Relaxed structures: Ta2Nb7

In Ta2Nb7, one Nb atom in 28 (site 1 of 4) was replaced by Hf or W. All runs used one cell of 36 atoms, in which the atoms and the lattice relaxed.

Ta2Nb7 (C2/m), relaxed in PBEsol:
{"group": "C2/m", "cell": {"a": 13.518, "b": 4.646, "c": 5.413, "beta": 111.68}, "sites": [["Nb", "2a", 0, 0, 0], ["Nb", "4i", 0.0541, 0.5, 0.7766], ["Nb", "4i", 0.1659, 0.5, 0.3309], ["Nb", "4i", 0.2241, 0, 0.1179], ["Ta", "4i", 0.1119, 0, 0.559]]}

Ta2Nb7 (C2/m), relaxed in HSE06:
{"group": "C2/m", "cell": {"a": 13.629, "b": 4.651, "c": 5.456, "beta": 111.41}, "sites": [["Nb", "2a", 0, 0, 0], ["Nb", "4i", 0.0531, 0.5, 0.7767], ["Nb", "4i", 0.1651, 0.5, 0.3302], ["Nb", "4i", 0.2257, 0, 0.1228], ["Ta", "4i", 0.1126, 0, 0.5624]]}

Hf substituting for Nb (site 1 of 4) in Ta2Nb7 (C2/m), 1 in 28, relaxed in r2SCAN:
{"group": "C2/m", "cell": {"a": 10.954, "b": 9.38, "c": 13.667, "beta": 111.67}, "sites": [["Hf", "2a", 0, 0, 0], ["Nb", "2b", 0, 0.5, 0], ["Nb", "4h", 0, 0.2511, 0.5], ["Nb", "4i", 0.0625, 0.5, 0.2259], ["Nb", "4i", 0.0627, 0, 0.2301], ["Nb", "4i", 0.1116, 0.5, 0.4465], ["Nb", "4i", 0.1125, 0, 0.4478], ["Nb", "4i", 0.1643, 0.5, 0.6647], ["Nb", "4i", 0.1659, 0, 0.6657], ["Nb", "8j", 0.0588, 0.2494, 0.7237], ["Nb", "8j", 0.1131, 0.2548, 0.9452], ["Nb", "8j", 0.166, 0.2479, 0.1652], ["Ta", "4i", 0.2137, 0.5, 0.8855], ["Ta", "4i", 0.2182, 0, 0.8883], ["Ta", "8j", 0.2201, 0.2505, 0.3881]]}

Hf substituting for Nb (site 1 of 4) in Ta2Nb7 (C2/m), 1 in 28, relaxed in PBEsol:
{"group": "C2/m", "cell": {"a": 10.851, "b": 9.312, "c": 13.527, "beta": 111.67}, "sites": [["Hf", "2a", 0, 0, 0], ["Nb", "2b", 0, 0.5, 0], ["Nb", "4h", 0, 0.2507, 0.5], ["Nb", "4i", 0.0619, 0.5, 0.2255], ["Nb", "4i", 0.062, 0, 0.2293], ["Nb", "4i", 0.1115, 0.5, 0.4462], ["Nb", "4i", 0.1122, 0, 0.4472], ["Nb", "4i", 0.1644, 0.5, 0.6649], ["Nb", "4i", 0.1657, 0, 0.6659], ["Nb", "8j", 0.058, 0.2494, 0.7233], ["Nb", "8j", 0.1127, 0.2542, 0.9448], ["Nb", "8j", 0.1659, 0.2483, 0.1653], ["Ta", "4i", 0.2142, 0.5, 0.8855], ["Ta", "4i", 0.2184, 0, 0.8882], ["Ta", "8j", 0.2207, 0.2505, 0.3882]]}

Hf substituting for Nb (site 1 of 4) in Ta2Nb7 (C2/m), 1 in 28, relaxed in HSE06:
{"group": "C2/m", "cell": {"a": 10.949, "b": 9.344, "c": 13.622, "beta": 111.51}, "sites": [["Hf", "2a", 0, 0, 0], ["Nb", "2b", 0, 0.5, 0], ["Nb", "4h", 0, 0.2519, 0.5], ["Nb", "4i", 0.0632, 0.5, 0.2268], ["Nb", "4i", 0.0644, 0, 0.2327], ["Nb", "4i", 0.1106, 0.5, 0.4467], ["Nb", "4i", 0.1128, 0, 0.4491], ["Nb", "4i", 0.1636, 0.5, 0.6636], ["Nb", "4i", 0.1662, 0, 0.6645], ["Nb", "8j", 0.0616, 0.2489, 0.7248], ["Nb", "8j", 0.1137, 0.2561, 0.946], ["Nb", "8j", 0.1652, 0.2476, 0.1647], ["Ta", "4i", 0.2124, 0.5, 0.8853], ["Ta", "4i", 0.2181, 0, 0.8871], ["Ta", "8j", 0.2176, 0.251, 0.387]]}

W substituting for Nb (site 1 of 4) in Ta2Nb7 (C2/m), 1 in 28, relaxed in r2SCAN:
{"group": "C2/m", "cell": {"a": 10.903, "b": 9.346, "c": 13.655, "beta": 111.72}, "sites": [["Nb", "2b", 0, 0.5, 0], ["Nb", "4h", 0, 0.2495, 0.5], ["Nb", "4i", 0.0567, 0, 0.2208], ["Nb", "4i", 0.0569, 0.5, 0.2236], ["Nb", "4i", 0.1116, 0, 0.4457], ["Nb", "4i", 0.1121, 0.5, 0.4461], ["Nb", "4i", 0.1655, 0, 0.666], ["Nb", "4i", 0.1668, 0.5, 0.6665], ["Nb", "8j", 0.0611, 0.2508, 0.7251], ["Nb", "8j", 0.1111, 0.2472, 0.9468], ["Nb", "8j", 0.1645, 0.2509, 0.1658], ["Ta", "4i", 0.2219, 0, 0.8886], ["Ta", "4i", 0.2268, 0.5, 0.8903], ["Ta", "8j", 0.2193, 0.2495, 0.3877], ["W", "2a", 0, 0, 0]]}

W substituting for Nb (site 1 of 4) in Ta2Nb7 (C2/m), 1 in 28, relaxed in PBEsol:
{"group": "C2/m", "cell": {"a": 10.808, "b": 9.285, "c": 13.501, "beta": 111.71}, "sites": [["Nb", "2b", 0, 0.5, 0], ["Nb", "4h", 0, 0.2497, 0.5], ["Nb", "4i", 0.057, 0, 0.221], ["Nb", "4i", 0.0572, 0.5, 0.2233], ["Nb", "4i", 0.1116, 0, 0.4455], ["Nb", "4i", 0.1118, 0.5, 0.4457], ["Nb", "4i", 0.1651, 0, 0.6659], ["Nb", "4i", 0.1661, 0.5, 0.6664], ["Nb", "8j", 0.06, 0.2506, 0.7246], ["Nb", "8j", 0.1109, 0.2477, 0.9464], ["Nb", "8j", 0.1647, 0.2504, 0.1656], ["Ta", "4i", 0.2216, 0, 0.8885], ["Ta", "4i", 0.2256, 0.5, 0.8899], ["Ta", "8j", 0.2199, 0.2497, 0.3877], ["W", "2a", 0, 0, 0]]}

W substituting for Nb (site 1 of 4) in Ta2Nb7 (C2/m), 1 in 28, relaxed in HSE06:
{"group": "C2/m", "cell": {"a": 10.866, "b": 9.317, "c": 13.636, "beta": 111.68}, "sites": [["Nb", "2b", 0, 0.5, 0], ["Nb", "4h", 0, 0.2485, 0.5], ["Nb", "4i", 0.0563, 0, 0.2211], ["Nb", "4i", 0.0571, 0.5, 0.2246], ["Nb", "4i", 0.1109, 0, 0.446], ["Nb", "4i", 0.1122, 0.5, 0.4471], ["Nb", "4i", 0.1658, 0, 0.6653], ["Nb", "4i", 0.1674, 0.5, 0.6659], ["Nb", "8j", 0.0641, 0.2515, 0.7259], ["Nb", "8j", 0.111, 0.2466, 0.9473], ["Nb", "8j", 0.1634, 0.2519, 0.1656], ["Ta", "4i", 0.223, 0, 0.8882], ["Ta", "4i", 0.2278, 0.5, 0.8899], ["Ta", "8j", 0.2173, 0.2488, 0.387], ["W", "2a", 0, 0, 0]]}
